Relaxed structures from a DFT study of these cases:
- MoO2Cl2 adsorbed on a full inhibitor layer of butanoic acid (bound by nPrCOOH + NH2* → C4H7O2* + NH3; 4.3 per nm²) on amorphous Si3N4 with 4.3 NH2 and 4.3 NH per nm²
- the reaction N-H* + MoO2Cl2 → N-MoO2Cl* + HCl at a full inhibitor layer of butanoic acid (bound by nPrCOOH + NH2* → C4H7O2* + NH3; 4.3 per nm²) on amorphous Si3N4 with 4.3 NH2 and 4.3 NH per nm²
- the reaction [C4H7O2]* + MoO2Cl2 → Cl* + [C4H7O2]MoO2Cl at a full inhibitor layer of butanoic acid (bound by nPrCOOH + NH2* → C4H7O2* + NH3; 4.3 per nm²) on amorphous Si3N4 with 4.3 NH2 and 4.3 NH per nm²
- MoO2Cl2 adsorbed on a full inhibitor layer of butanoic acid (bound by nPrCOOH + NH2* → C4H7O2* + NH3; 4.3 per nm²), less one molecule per cell, on amorphous Si3N4 with 4.3 NH2 and 4.3 NH per nm²
- the reaction N-H* + MoO2Cl2 → N-MoO2Cl* + HCl at a full inhibitor layer of butanoic acid (bound by nPrCOOH + NH2* → C4H7O2* + NH3; 4.3 per nm²), less one molecule per cell, on amorphous Si3N4 with 4.3 NH2 and 4.3 NH per nm²
- the reaction [C4H7O2]* + MoO2Cl2 → Cl* + [C4H7O2]MoO2Cl at a full inhibitor layer of butanoic acid (bound by nPrCOOH + NH2* → C4H7O2* + NH3; 4.3 per nm²), less one molecule per cell, on amorphous Si3N4 with 4.3 NH2 and 4.3 NH per nm²

They can include metastable forms and reference structures, such as a clean host or a free molecule. Learned potentials proposed many of the starting structures, and made any amorphous part.

A molecule (C4ClH7MoO4), relaxed in r2SCAN+rVV10:
17
C4ClH7MoO4
C 1.836 1.376 0.669
C 1.016 0.581 -0.335
C 0.785 -0.856 0.15
C -0.041 -1.661 -0.807
O -1.355 -1.217 -0.911
O 0.31 -2.583 -1.472
H 2.005 2.393 0.315
H 1.322 1.436 1.631
H 2.809 0.912 0.837
H 1.521 0.554 -1.304
H 0.056 1.08 -0.5
H 1.736 -1.376 0.268
H 0.28 -0.832 1.12
Mo -2.659 -0.146 -0.105
O -2.733 1.341 -0.887
O -2.21 0.15 1.489
Cl -4.678 -1.151 -0.158

A molecule (C4ClH7MoO4), relaxed in r2SCAN+rVV10:
17
C4ClH7MoO4
C 0.673 2.037 -0.797
C -0.162 1.862 0.464
C 0.225 0.612 1.249
C -0.074 -0.655 0.532
O 0.605 -1.719 0.713
O -1.045 -0.758 -0.288
H 0.39 2.944 -1.33
H 1.736 2.109 -0.558
H 0.536 1.198 -1.482
H -1.222 1.809 0.21
H -0.037 2.726 1.121
H 1.284 0.6 1.516
H -0.333 0.556 2.192
Mo -0.626 -2.807 -0.683
O -0.478 -2.61 -2.344
O -2.183 -3.332 -0.34
Cl 0.71 -4.571 -0.174

A slab (C16Cl2H48MoN42O10Si31), relaxed in r2SCAN+rVV10 with the first 39 atoms held:
150
Lattice="10.7284 0 0 0.5929 10.8538 0 0 0 27.5" pbc="T T F"
H 2.188 4.547 6
H 5.754 2.33 6.18
H 10.494 4.261 6.169
H 3.997 7.335 6.398
H 6.981 8.052 6.417
H 3.483 2.948 6.589
H 6.258 10.457 6.727
H 5.228 4.859 6.786
Si 1.007 4.577 6.898
H 1.956 8.568 7.009
H 10.335 1.802 7.178
N 3.734 6.919 7.282
Si 5.192 1.868 7.478
N 3.711 2.662 7.536
N 8.811 6.255 7.483
H 2.967 10.382 7.474
N 5.474 0.144 7.553
H 8.732 0.884 7.605
H 11.187 8.916 7.608
N 0.959 6.191 7.706
Si 7.428 7.49 7.714
N 8.138 0.096 7.828
Si 4.791 5.75 7.882
Si 2.231 7.385 7.867
N 10.335 8.554 8.019
N 1.193 3.546 8.275
Si 10.277 6.88 8.401
N 3.258 10.443 8.433
Si 10.619 2.415 8.501
N 6.178 6.616 8.522
Si 6.697 0.455 8.707
N 6.376 2.136 8.839
Si 2.889 3.427 8.774
Si 9.291 9.658 8.783
Si 8.696 4.95 8.914
N 7.897 8.588 8.904
N 9.094 3.269 8.985
N 3.942 4.813 9.137
N 2.371 7.853 9.543
Si 2.258 0.796 9.614
N 0.538 1.141 9.562
Si 3.477 9.263 9.638
Si 7.489 3.032 9.841
N 9.803 5.957 9.786
N 7.273 4.743 9.891
N 3.078 2.265 9.99
N 4.977 8.65 10.039
Si 6.636 8.919 10.033
Si 6.417 6.198 10.213
N 7.109 10.528 10.336
N 9.648 10.52 10.311
Si 3.934 5.089 10.83
N 3.403 10.56 10.811
Si 10.52 0.276 10.901
Si 1.968 7.07 11.105
N 7.036 7.587 11.085
N 5.006 6.293 11.236
N 2.308 5.343 11.283
N 7.75 2.469 11.471
Si 10.046 5.75 11.451
Si 8.43 10.321 11.503
Si 3.664 2.453 11.602
N 4.658 3.797 11.643
Si 4.696 7.944 11.643
N 0.956 9.694 11.624
N 11.112 7.063 11.736
N 10.535 4.114 11.824
N 4.743 1.25 12.136
N 3.029 7.997 12.148
N 10.476 1.373 12.266
Si 9.411 2.783 12.308
Si 1.454 4.235 12.336
Si 4.369 10.707 12.257
Si 10.642 8.571 12.428
N 8.962 8.846 12.354
Si 6.432 1.699 12.489
N 8.741 6.026 12.52
Si 7.944 7.498 12.489
N 2.227 2.697 12.56
H 4.864 4.108 12.591
N 5.267 9.276 12.629
N 7.374 0.351 12.874
Si 2.131 9.366 12.851
Si 1.272 1.396 13.201
H 8.563 5.279 13.195
N 2.928 10.842 13.315
H 5.456 9.176 13.619
H 7.887 10.674 13.732
O 6.217 2.65 13.877
N 8.97 3.32 13.873
O 1.359 4.941 13.878
O 7.027 7.434 13.911
N 0.858 8.785 13.878
O 3.573 5.033 14.256
H 8.248 2.826 14.375
H 9.766 3.459 14.486
C 2.434 5.227 14.629
H 0.976 8.065 14.575
O 0.754 1.873 14.688
O 5.228 0.945 14.971
C 5.608 2.095 14.957
H 3.789 7.696 14.951
C 7.229 7.865 15.142
H 7.61 5.072 15.236
H 9.591 6.572 15.245
O 7.692 8.992 15.342
H 5.347 4.042 15.75
H 2.662 0.418 15.942
H 1.166 6.377 15.89
Cl 8.491 0.602 15.957
C 1.064 1.775 16.005
C 2.066 5.765 15.984
H 5.858 6.517 15.961
C 3.511 7.85 15.999
H 2.643 8.513 16.021
H 1.681 10.529 15.961
C 5.534 3.032 16.123
C 7.828 5.662 16.129
H 9.919 5.14 16.212
C 9.301 6.037 16.156
C 6.869 6.865 16.186
C 1.678 0.473 16.425
H 6.547 3.039 16.549
H 4.325 8.378 16.5
H 1.751 4.89 16.566
O 0.818 2.706 16.729
H 4.075 5.883 16.692
C 3.19 6.522 16.673
H 3.515 2.744 16.782
H 7.591 5.031 16.989
H 9.535 6.673 17.012
C 4.525 2.613 17.181
H 6.881 7.33 17.168
O 6.169 9.797 17.344
H 4.639 1.545 17.383
Mo 7.827 10.115 17.371
H 2.909 6.694 17.715
C 1.782 0.295 17.932
O 8.626 8.76 17.969
H 3.062 10.321 18.13
H 0.561 9.985 18.177
H 4.544 4.477 18.305
H 10.481 0.866 18.432
H 2.237 1.189 18.366
C 4.68 3.406 18.471
C 0.435 0.03 18.591
H 5.673 3.258 18.901
Cl 7.355 0.739 19.096
H 3.944 3.092 19.213
H 1.134 10.737 19.667

A slab (C16Cl2H48MoN42O10Si31), relaxed in r2SCAN+rVV10 with the first 39 atoms held:
150
Lattice="10.7284 0 0 0.5929 10.8538 0 0 0 27.5" pbc="T T F"
H 2.188 4.547 6
H 5.754 2.33 6.18
H 10.494 4.261 6.169
H 3.997 7.335 6.398
H 6.981 8.052 6.417
H 3.483 2.948 6.589
H 6.258 10.457 6.727
H 5.228 4.859 6.786
Si 1.007 4.577 6.898
H 1.956 8.568 7.009
H 10.335 1.802 7.178
N 3.734 6.919 7.282
Si 5.192 1.868 7.478
N 3.711 2.662 7.536
N 8.811 6.255 7.483
H 2.967 10.382 7.474
N 5.474 0.144 7.553
H 8.732 0.884 7.605
H 11.187 8.916 7.608
N 0.959 6.191 7.706
Si 7.428 7.49 7.714
N 8.138 0.096 7.828
Si 4.791 5.75 7.882
Si 2.231 7.385 7.867
N 10.335 8.554 8.019
N 1.193 3.546 8.275
Si 10.277 6.88 8.401
N 3.258 10.443 8.433
Si 10.619 2.415 8.501
N 6.178 6.616 8.522
Si 6.697 0.455 8.707
N 6.376 2.136 8.839
Si 2.889 3.427 8.774
Si 9.291 9.658 8.783
Si 8.696 4.95 8.914
N 7.897 8.588 8.904
N 9.094 3.269 8.985
N 3.942 4.813 9.137
N 2.371 7.853 9.543
Si 2.258 0.797 9.613
N 0.537 1.138 9.56
Si 3.479 9.262 9.634
Si 7.49 3.032 9.839
N 9.801 5.96 9.788
N 7.272 4.741 9.887
N 3.082 2.264 9.991
N 4.976 8.64 10.025
Si 6.636 8.917 10.034
Si 6.419 6.197 10.211
N 7.105 10.528 10.341
N 9.645 10.511 10.315
Si 3.933 5.091 10.83
N 3.407 10.56 10.808
Si 10.52 0.27 10.901
Si 1.959 7.076 11.107
N 7.052 7.582 11.075
N 5.009 6.294 11.236
N 2.303 5.347 11.276
N 7.754 2.468 11.465
Si 10.038 5.753 11.454
Si 8.427 10.322 11.509
Si 3.662 2.455 11.611
N 4.657 3.797 11.642
Si 4.689 7.943 11.635
N 0.955 9.687 11.622
N 11.102 7.068 11.746
N 10.528 4.116 11.815
N 4.741 1.257 12.171
N 3.026 7.997 12.155
N 10.474 1.374 12.261
Si 9.412 2.784 12.304
Si 1.447 4.232 12.318
Si 4.367 10.711 12.254
Si 10.634 8.576 12.445
N 8.947 8.848 12.385
Si 6.436 1.717 12.495
N 2.212 2.697 12.549
N 8.729 6.011 12.526
Si 7.942 7.482 12.49
H 4.862 4.107 12.591
N 5.274 9.285 12.591
N 7.396 0.374 12.882
Si 2.129 9.371 12.855
Si 1.268 1.396 13.195
H 8.586 5.278 13.224
N 2.935 10.841 13.316
H 5.555 9.17 13.554
H 7.854 10.697 13.73
O 6.905 7.505 13.843
O 6.244 2.683 13.869
N 8.994 3.33 13.868
O 1.356 4.951 13.858
N 0.852 8.82 13.884
O 3.579 5.09 14.147
H 8.312 2.84 14.423
H 9.765 3.619 14.457
C 2.45 5.338 14.523
O 0.73 1.69 14.735
H 0.91 8.186 14.666
C 5.858 2.081 15.027
O 5.632 0.894 15.092
C 7.047 7.102 15.087
H 5.01 6.666 15.199
H 5.227 9.178 15.419
O 8.165 6.789 15.512
C 1.54 1.63 15.831
C 2.167 6.112 15.777
H 1.134 6.461 15.778
H 2.827 6.986 15.76
O 2.628 2.143 15.858
H 5.026 3.773 15.936
C 5.768 7.104 15.855
C 5.798 3.034 16.18
H 6.742 3.595 16.206
C 5.357 8.527 16.288
O 9.502 4.721 16.51
H 1.243 10.721 16.494
H 5.88 6.474 16.736
H 4.368 8.447 16.749
H 7.314 9.319 16.806
C 0.893 0.843 16.932
H 3.285 4.615 16.855
C 2.446 5.289 17.044
H 10.651 1.307 17.142
H 1.58 4.652 17.241
Cl 10.056 8.151 17.182
C 6.332 9.17 17.262
H 4.566 1.808 17.407
Mo 9.058 6.061 17.439
C 5.519 2.331 17.5
H 5.969 10.151 17.566
H 6.284 1.564 17.657
H 2.722 0.322 17.916
O 7.478 5.874 18
H 3.715 6.671 18.123
C 1.733 0.702 18.192
C 2.749 6.174 18.245
H 6.463 8.55 18.152
H 2.427 2.744 18.394
H 1.986 6.943 18.379
H 4.752 4.076 18.541
C 5.492 3.285 18.684
H 6.458 3.769 18.832
H 1.862 10.794 18.825
C 1.879 2.002 18.974
H 0.901 2.421 19.223
H 2.791 5.587 19.165
Cl 10.204 5.638 19.363
H 5.234 2.756 19.603
H 2.42 1.841 19.908

A slab (C16Cl2H48MoN42O10Si31), relaxed in r2SCAN+rVV10 with the first 39 atoms held:
150
Lattice="10.7284 0 0 0.5929 10.8538 0 0 0 27.5" pbc="T T F"
H 2.188 4.547 6
H 5.754 2.33 6.18
H 10.494 4.261 6.169
H 3.997 7.335 6.398
H 6.981 8.052 6.417
H 3.483 2.948 6.589
H 6.258 10.457 6.727
H 5.228 4.859 6.786
Si 1.007 4.577 6.898
H 1.956 8.568 7.009
H 10.335 1.802 7.178
N 3.734 6.919 7.282
Si 5.192 1.868 7.478
N 3.711 2.662 7.536
N 8.811 6.255 7.483
H 2.967 10.382 7.474
N 5.474 0.144 7.553
H 8.732 0.884 7.605
H 11.187 8.916 7.608
N 0.959 6.191 7.706
Si 7.428 7.49 7.714
N 8.138 0.096 7.828
Si 4.791 5.75 7.882
Si 2.231 7.385 7.867
N 10.335 8.554 8.019
N 1.193 3.546 8.275
Si 10.277 6.88 8.401
N 3.258 10.443 8.433
Si 10.619 2.415 8.501
N 6.178 6.616 8.522
Si 6.697 0.455 8.707
N 6.376 2.136 8.839
Si 2.889 3.427 8.774
Si 9.291 9.658 8.783
Si 8.696 4.95 8.914
N 7.897 8.588 8.904
N 9.094 3.269 8.985
N 3.942 4.813 9.137
N 2.371 7.853 9.543
Si 2.258 0.797 9.614
N 0.537 1.136 9.558
Si 3.478 9.263 9.639
Si 7.493 3.033 9.835
N 9.804 5.957 9.787
N 7.271 4.742 9.888
N 3.081 2.265 9.997
N 4.976 8.646 10.042
Si 6.636 8.918 10.035
Si 6.414 6.197 10.21
N 7.106 10.531 10.344
N 9.646 10.506 10.315
Si 3.926 5.092 10.83
N 3.407 10.563 10.811
Si 10.522 0.265 10.898
Si 1.96 7.074 11.106
N 7.044 7.581 11.074
N 5.005 6.292 11.235
N 2.297 5.342 11.273
N 7.757 2.468 11.458
Si 10.044 5.746 11.452
Si 8.429 10.319 11.512
Si 3.66 2.453 11.618
N 4.65 3.799 11.644
Si 4.69 7.939 11.648
N 0.957 9.683 11.62
N 11.104 7.065 11.742
N 10.524 4.107 11.819
N 4.741 1.255 12.19
N 3.024 7.998 12.152
N 10.48 1.364 12.258
Si 9.417 2.772 12.312
Si 1.446 4.232 12.328
Si 4.366 10.703 12.257
Si 10.634 8.572 12.44
N 8.948 8.844 12.38
Si 6.45 1.709 12.475
N 8.743 6.018 12.525
Si 7.937 7.485 12.485
N 2.223 2.697 12.573
H 4.888 4.116 12.581
N 5.27 9.276 12.623
N 7.394 0.372 12.879
Si 2.127 9.367 12.858
Si 1.264 1.39 13.212
H 8.523 5.276 13.186
N 2.933 10.84 13.321
H 5.502 9.203 13.606
O 6.215 2.739 13.811
H 7.957 10.732 13.762
N 8.995 3.268 13.902
O 1.329 4.953 13.851
O 6.981 7.34 13.874
N 0.848 8.814 13.883
O 3.52 5.331 14.202
H 9.815 3.56 14.427
H 8.512 2.588 14.478
C 2.363 5.437 14.557
O 0.724 1.84 14.686
H 0.927 8.172 14.655
C 5.817 2.284 14.993
C 6.953 7.892 15.065
O 5.766 1.082 15.237
O 7.215 9.094 15.194
H 5.465 4.308 15.498
H 7.791 5.271 15.467
H 2.972 7.953 15.63
H 0.896 6.453 15.694
C 1.913 6.081 15.833
H 5.692 6.42 15.813
H 9.418 7.167 15.815
H 3.325 3.226 15.937
C 0.99 1.872 16.017
C 5.464 3.335 15.986
Cl 8.49 0.293 16.061
H 2.489 0.403 16.085
C 6.594 6.94 16.148
H 1.463 10.64 16.245
C 7.724 5.913 16.351
C 2.844 7.154 16.37
H 3.836 6.727 16.511
C 1.531 0.595 16.583
O 0.763 2.884 16.63
H 1.802 5.263 16.559
C 9.075 6.543 16.649
C 4.123 3.061 16.666
H 6.26 3.317 16.739
H 9.82 5.765 16.815
O 5.369 9.986 16.814
H 4.078 2.011 16.958
Mo 7.003 10.399 17.028
H 6.382 7.479 17.068
H 7.425 5.271 17.182
H 9.032 7.18 17.534
H 4.052 5 17.645
H 1.364 8.215 17.554
C 2.336 7.73 17.682
C 3.922 3.943 17.888
O 7.615 9.184 18.011
C 1.675 0.617 18.098
H 3.031 8.469 18.078
H 2.919 3.814 18.299
H 2.181 1.539 18.394
H 2.213 6.943 18.43
H 2.928 10.652 18.391
Cl 6.319 1.249 18.552
H 10.406 1.328 18.558
H 11.15 10.428 18.565
H 4.644 3.691 18.666
C 0.341 0.504 18.825
H 0.48 0.52 19.907

A slab (C16H48N42O8Si31), relaxed in r2SCAN+rVV10 with the first 39 atoms held:
145
Lattice="10.7284 0 0 0.5929 10.8538 0 0 0 27.5" pbc="T T F"
H 2.188 4.547 6
H 5.754 2.33 6.18
H 10.494 4.261 6.169
H 3.997 7.335 6.398
H 6.981 8.052 6.417
H 3.483 2.948 6.589
H 6.258 10.457 6.727
H 5.228 4.859 6.786
Si 1.007 4.577 6.898
H 1.956 8.568 7.009
H 10.335 1.802 7.178
N 3.734 6.919 7.282
Si 5.192 1.868 7.478
N 3.711 2.662 7.536
N 8.811 6.255 7.483
H 2.967 10.382 7.474
N 5.474 0.144 7.553
H 8.732 0.884 7.605
H 11.187 8.916 7.608
N 0.959 6.191 7.706
Si 7.428 7.49 7.714
N 8.138 0.096 7.828
Si 4.791 5.75 7.882
Si 2.231 7.385 7.867
N 10.335 8.554 8.019
N 1.193 3.546 8.275
Si 10.277 6.88 8.401
N 3.258 10.443 8.433
Si 10.619 2.415 8.501
N 6.178 6.616 8.522
Si 6.697 0.455 8.707
N 6.376 2.136 8.839
Si 2.889 3.427 8.774
Si 9.291 9.658 8.783
Si 8.696 4.95 8.914
N 7.897 8.588 8.904
N 9.094 3.269 8.985
N 3.942 4.813 9.137
N 2.371 7.853 9.543
Si 2.257 0.794 9.614
N 0.537 1.142 9.563
Si 3.479 9.261 9.638
Si 7.49 3.032 9.842
N 9.805 5.956 9.785
N 7.273 4.742 9.89
N 3.076 2.264 9.989
N 4.977 8.643 10.028
Si 6.635 8.922 10.033
Si 6.417 6.199 10.213
N 7.107 10.531 10.337
N 9.643 10.523 10.315
Si 3.936 5.089 10.828
N 3.403 10.558 10.812
Si 10.517 0.277 10.902
Si 1.973 7.072 11.105
N 7.027 7.591 11.089
N 5.007 6.29 11.236
N 2.31 5.344 11.28
Si 10.047 5.751 11.449
N 7.754 2.466 11.473
Si 8.426 10.323 11.512
Si 3.67 2.454 11.599
N 4.666 3.795 11.633
Si 4.714 7.943 11.643
N 0.954 9.695 11.622
N 0.387 7.063 11.738
N 10.538 4.115 11.83
N 4.744 1.251 12.142
N 3.038 8.001 12.145
N 10.478 1.377 12.27
Si 9.411 2.787 12.315
Si 1.458 4.238 12.333
Si 4.368 10.709 12.258
Si 10.638 8.57 12.425
N 8.957 8.841 12.357
Si 6.435 1.698 12.49
N 8.735 6.017 12.505
Si 7.932 7.489 12.501
N 2.234 2.702 12.56
H 4.886 4.107 12.576
N 5.266 9.286 12.619
Si 2.134 9.365 12.843
N 7.373 0.353 12.896
Si 1.277 1.402 13.193
H 8.57 5.286 13.198
N 2.923 10.846 13.313
H 5.649 9.241 13.554
H 7.805 10.627 13.718
O 6.228 2.671 13.862
N 8.973 3.317 13.886
O 1.379 4.947 13.878
O 7.032 7.404 13.913
N 0.861 8.784 13.876
O 3.599 5.07 14.218
H 8.224 2.847 14.369
H 9.766 3.435 14.507
C 2.462 5.245 14.608
H 0.981 8.046 14.554
O 0.764 1.897 14.685
O 5.11 1.076 15.004
C 5.587 2.184 14.958
H 3.824 7.751 14.954
C 7.178 8.065 15.081
O 7.379 9.255 15.135
H 9.63 6.7 15.227
H 7.586 5.301 15.382
H 5.387 4.153 15.7
H 2.809 0.595 15.947
H 1.207 6.383 15.892
H 1.902 10.573 15.883
C 1.101 1.81 15.989
C 2.11 5.774 15.971
C 3.518 7.881 15.997
H 2.624 8.508 16.011
C 5.614 3.16 16.097
H 9.946 5.295 16.24
C 7.876 5.917 16.237
C 9.364 6.215 16.172
H 5.953 6.872 16.288
C 7.005 7.171 16.274
C 1.807 0.55 16.392
H 6.659 3.201 16.431
H 4.303 8.436 16.514
H 1.806 4.895 16.553
H 4.134 5.91 16.636
O 0.804 2.715 16.732
C 3.237 6.534 16.652
H 3.659 2.924 16.951
H 9.674 6.875 16.988
H 7.654 5.332 17.134
H 7.198 7.772 17.164
C 4.702 2.78 17.252
H 4.816 1.713 17.458
H 2.975 6.68 17.704
C 1.865 0.33 17.895
H 0.717 9.898 18.008
H 3.183 10.389 18.095
H 10.51 0.748 18.322
H 4.906 4.663 18.324
H 2.244 1.233 18.379
C 5.002 3.59 18.506
C 1.103 10.805 18.481
H 6.022 3.404 18.854
H 4.321 3.331 19.318
H 1.17 10.62 19.554

A slab (C16H48N42O8Si31), relaxed in r2SCAN+rVV10 with the first 39 atoms held:
145
Lattice="10.7284 0 0 0.5929 10.8538 0 0 0 27.5" pbc="T T F"
H 2.188 4.547 6
H 5.754 2.33 6.18
H 10.494 4.261 6.169
H 3.997 7.335 6.398
H 6.981 8.052 6.417
H 3.483 2.948 6.589
H 6.258 10.457 6.727
H 5.228 4.859 6.786
Si 1.007 4.577 6.898
H 1.956 8.568 7.009
H 10.335 1.802 7.178
N 3.734 6.919 7.282
Si 5.192 1.868 7.478
N 3.711 2.662 7.536
N 8.811 6.255 7.483
H 2.967 10.382 7.474
N 5.474 0.144 7.553
H 8.732 0.884 7.605
H 11.187 8.916 7.608
N 0.959 6.191 7.706
Si 7.428 7.49 7.714
N 8.138 0.096 7.828
Si 4.791 5.75 7.882
Si 2.231 7.385 7.867
N 10.335 8.554 8.019
N 1.193 3.546 8.275
Si 10.277 6.88 8.401
N 3.258 10.443 8.433
Si 10.619 2.415 8.501
N 6.178 6.616 8.522
Si 6.697 0.455 8.707
N 6.376 2.136 8.839
Si 2.889 3.427 8.774
Si 9.291 9.658 8.783
Si 8.696 4.95 8.914
N 7.897 8.588 8.904
N 9.094 3.269 8.985
N 3.942 4.813 9.137
N 2.371 7.853 9.543
Si 2.264 0.798 9.613
N 0.546 1.148 9.565
Si 3.478 9.261 9.637
Si 7.489 3.034 9.84
N 9.801 5.96 9.785
N 7.27 4.742 9.884
N 3.088 2.265 9.993
N 4.977 8.645 10.027
Si 6.635 8.919 10.035
Si 6.418 6.198 10.216
N 7.108 10.53 10.338
N 9.651 10.541 10.301
Si 3.931 5.087 10.829
N 3.411 10.562 10.81
Si 10.526 0.277 10.899
Si 1.964 7.069 11.106
N 7.023 7.591 11.095
N 5.004 6.288 11.232
N 2.303 5.34 11.276
Si 10.033 5.749 11.449
N 7.748 2.474 11.476
Si 8.439 10.323 11.491
Si 3.667 2.454 11.609
N 4.66 3.797 11.648
Si 4.704 7.939 11.635
N 0.961 9.69 11.609
N 11.108 7.057 11.746
N 10.523 4.107 11.807
N 3.032 7.996 12.144
N 4.742 1.253 12.174
N 10.477 1.372 12.272
Si 9.409 2.787 12.313
Si 1.441 4.234 12.319
N 8.966 8.848 12.316
Si 4.369 10.704 12.258
Si 10.638 8.573 12.425
Si 6.442 1.701 12.491
N 8.701 5.998 12.486
Si 7.949 7.494 12.497
N 2.225 2.701 12.56
H 4.877 4.117 12.59
N 5.263 9.279 12.614
Si 2.133 9.363 12.842
N 7.404 0.363 12.877
Si 1.273 1.397 13.195
H 8.61 5.317 13.24
N 2.928 10.844 13.316
H 5.551 9.145 13.574
H 7.84 10.669 13.71
O 6.213 2.633 13.897
N 8.983 3.315 13.887
O 1.299 4.925 13.861
O 7.066 7.616 13.929
N 0.853 8.813 13.869
O 3.499 5.17 14.231
H 8.256 2.841 14.397
H 9.778 3.483 14.493
C 2.35 5.259 14.618
H 0.906 8.12 14.6
O 0.786 1.887 14.696
C 5.681 2.032 14.987
O 5.54 0.83 15.069
C 7.73 7.831 15.092
O 8.923 7.679 15.197
H 3.57 7.821 15.175
H 4.456 3.594 15.641
H 6.144 9.051 15.773
H 1.557 10.463 15.843
H 1.017 6.266 15.933
H 2.566 0.258 15.987
C 1.05 1.711 16.007
C 1.945 5.688 16
C 5.286 3.005 16.054
H 6.098 3.729 16.18
C 3.243 7.845 16.22
C 6.81 8.285 16.186
H 2.314 8.416 16.274
C 1.552 0.35 16.395
H 6.159 7.436 16.431
H 1.657 4.76 16.509
H 3.966 5.868 16.689
O 0.849 2.617 16.777
C 3.034 6.436 16.754
H 3.991 8.39 16.795
H 8.178 9.64 17.116
H 4.178 1.546 17.161
C 4.905 2.336 17.365
C 7.523 8.816 17.417
H 5.784 1.833 17.781
H 2.763 6.478 17.813
H 8.177 8.041 17.825
C 1.51 0.103 17.896
H 10.955 9.871 17.904
H 3.393 3.746 18.008
H 2.717 10.082 18.124
H 5.879 10.072 18.057
H 10.193 0.753 18.198
H 1.96 0.954 18.413
C 4.329 3.318 18.374
C 0.682 10.734 18.399
C 6.528 9.293 18.466
H 5.021 4.14 18.573
H 5.89 8.472 18.807
H 4.116 2.825 19.324
H 7.036 9.705 19.339
H 0.664 10.552 19.475

A slab (C16Cl2H48MoN42O10Si31), relaxed in r2SCAN+rVV10 with the first 39 atoms held:
150
Lattice="10.7284 0 0 0.5929 10.8538 0 0 0 27.5" pbc="T T F"
H 2.188 4.547 6
H 5.754 2.33 6.18
H 10.494 4.261 6.169
H 3.997 7.335 6.398
H 6.981 8.052 6.417
H 3.483 2.948 6.589
H 6.258 10.457 6.727
H 5.228 4.859 6.786
Si 1.007 4.577 6.898
H 1.956 8.568 7.009
H 10.335 1.802 7.178
N 3.734 6.919 7.282
Si 5.192 1.868 7.478
N 3.711 2.662 7.536
N 8.811 6.255 7.483
H 2.967 10.382 7.474
N 5.474 0.144 7.553
H 8.732 0.884 7.605
H 11.187 8.916 7.608
N 0.959 6.191 7.706
Si 7.428 7.49 7.714
N 8.138 0.096 7.828
Si 4.791 5.75 7.882
Si 2.231 7.385 7.867
N 10.335 8.554 8.019
N 1.193 3.546 8.275
Si 10.277 6.88 8.401
N 3.258 10.443 8.433
Si 10.619 2.415 8.501
N 6.178 6.616 8.522
Si 6.697 0.455 8.707
N 6.376 2.136 8.839
Si 2.889 3.427 8.774
Si 9.291 9.658 8.783
Si 8.696 4.95 8.914
N 7.897 8.588 8.904
N 9.094 3.269 8.985
N 3.942 4.813 9.137
N 2.371 7.853 9.543
Si 2.27 0.8 9.613
N 0.553 1.159 9.573
Si 3.474 9.262 9.638
N 9.799 5.959 9.786
Si 7.489 3.036 9.854
N 7.269 4.74 9.884
N 3.094 2.266 9.99
N 4.973 8.646 10.024
Si 6.629 8.915 10.026
Si 6.412 6.195 10.217
N 7.102 10.526 10.324
N 9.648 10.585 10.291
Si 3.925 5.085 10.831
N 3.417 10.566 10.807
Si 10.532 0.286 10.902
Si 1.963 7.065 11.105
N 7.017 7.59 11.085
N 4.997 6.289 11.226
N 2.289 5.331 11.264
Si 10.025 5.759 11.449
N 7.75 2.507 11.529
Si 8.433 10.337 11.465
Si 3.67 2.455 11.606
Si 4.703 7.938 11.634
N 0.967 9.692 11.592
N 4.66 3.801 11.657
N 11.107 7.058 11.747
N 10.497 4.118 11.846
N 3.033 7.995 12.137
N 4.748 1.253 12.156
N 10.475 1.371 12.294
Si 9.404 2.783 12.344
Si 1.437 4.237 12.334
N 8.972 8.868 12.264
Si 4.378 10.701 12.252
Si 10.637 8.583 12.415
Si 6.433 1.722 12.537
N 8.67 6.01 12.465
Si 7.941 7.531 12.485
N 2.222 2.698 12.551
H 4.86 4.13 12.601
N 5.269 9.275 12.614
Si 2.135 9.358 12.835
N 7.365 0.34 12.881
Si 1.299 1.383 13.199
N 2.94 10.833 13.309
H 8.793 5.588 13.376
H 7.521 10.546 13.533
H 5.495 9.128 13.591
O 1.326 4.924 13.867
O 7.088 7.704 13.916
N 0.853 8.821 13.851
O 6.145 2.559 13.98
N 9.108 3.023 14.053
O 3.534 5.231 14.127
H 8.475 0.308 14.425
H 10.003 2.697 14.46
C 2.409 5.284 14.579
H 0.867 8.171 14.621
O 0.854 1.872 14.712
C 5.457 1.875 14.946
O 5.406 0.665 14.961
O 9.031 7.566 15.023
O 7.23 5.059 15.105
C 7.835 7.727 15.056
H 3.659 7.819 15.122
H 3.795 3.012 15.428
Mo 8.48 4.024 15.584
Cl 9.361 10.825 15.658
C 4.744 2.754 15.922
H 1.493 10.344 15.856
H 2.463 0.23 15.971
C 0.834 1.558 16.042
H 5.276 3.702 16.021
C 2.064 5.689 15.981
H 1.138 6.272 15.963
O 9.741 5.009 16.105
H 6.586 9.01 16.142
H 6.154 7.313 16.224
C 3.375 7.829 16.179
C 7.004 8.001 16.264
H 2.444 8.391 16.279
C 1.46 0.254 16.408
H 1.772 4.761 16.489
H 4.119 5.842 16.583
C 3.192 6.41 16.702
H 4.145 8.372 16.729
O 0.318 2.344 16.792
H 3.891 1.179 17.11
C 4.487 2.079 17.264
Cl 7.805 2.853 17.41
H 8.214 6.891 17.64
C 7.757 7.882 17.576
H 8.581 8.6 17.582
H 5.438 1.74 17.675
H 2.965 6.435 17.771
H 2.806 3.307 17.894
H 11.071 9.502 17.929
C 2.053 10.834 17.907
H 2.791 10.052 18.111
C 3.797 3.011 18.248
H 10.084 0.336 18.276
H 1.797 0.876 18.435
H 4.385 3.919 18.404
C 0.69 10.406 18.436
H 6.374 9.114 18.708
H 6.021 7.386 18.78
C 6.83 8.121 18.761
H 3.667 2.53 19.218
H 0.734 10.195 19.506
H 7.367 8.051 19.707
